Relaxed point defects in CaGa2Te4 (I422)

Each is one defect in a periodic cell, named by the atoms that it adds and removes. Nearby atoms may have rearranged, and its site needn't be the most stable one. Unless it was free, the lattice is the bulk crystal's, which may come from another functional.

Ga in place of one Te atom (Ca8Ga17Te31, charge +5), loosely relaxed in r2SCAN+rVV10:
56
Lattice="8.061 -8.061 6.657 8.061 8.061 6.657 -8.061 -8.061 6.657" pbc="T T T"
Ga -0.02 -3.762 3.257
Ca 4.217 3.989 3.491
Te 5.582 1.425 4.915
Te -1.42 -2.544 5.035
Te 2.812 -1.55 5.091
Ga 7.496 -4.472 6.254
Ga -0.081 -4.197 6.58
Ca 0.119 -0.109 6.715
Ga 4.238 0.037 6.683
Ca 0.139 -8.163 7.032
Te 1.578 -2.797 8.136
Te 2.638 1.424 8.247
Te 6.509 2.913 8.176
Te -2.51 -9.576 8.298
Te 5.548 -9.52 8.296
Te -5.433 -6.664 8.295
Te 2.673 -6.658 8.267
Te -1.419 -5.572 8.342
Te 6.513 -5.605 8.3
Te 9.679 5.503 8.315
Te 5.916 -1.144 8.542
Ga 0.101 -4.086 9.891
Ga 7.113 1.032 9.919
Ca 4.03 -11.962 9.956
Ga -3.986 -8.127 9.973
Ga 4.106 -8.082 9.952
Ga 3.884 0.036 10.005
Ca 4.048 -4.132 10.085
Ga 7.686 -4.706 10.379
Te 9.208 2.28 11.346
Te -1.425 -10.622 11.484
Te 2.677 -9.565 11.631
Te 5.557 -6.652 11.649
Te 1.563 -5.528 11.573
Te 6.721 -2.651 11.613
Te -1.284 -2.612 11.594
Te 2.618 -1.564 11.578
Te 10.651 -1.482 11.588
Te 13.566 1.419 11.606
Te 9.668 -5.577 11.712
Te 5.23 1.59 11.716
Te 1.497 -13.521 11.752
Ca 0.123 -8.049 12.782
Ga 0.299 -3.968 13.207
Ca 0.057 -0.082 13.247
Ga 4.1 -8.171 13.323
Ga 8.178 -4.068 13.338
Ga 12.132 -0.078 13.253
Ga 3.98 -0.211 13.362
Te 2.556 -6.723 14.861
Te 5.496 -9.593 15.013
Te 6.727 -5.559 14.953
Te 9.633 -2.638 14.967
Ca 4.15 -4.127 16.422
Ga 4.013 -8.109 16.58
Ga 8.176 -4.094 16.584
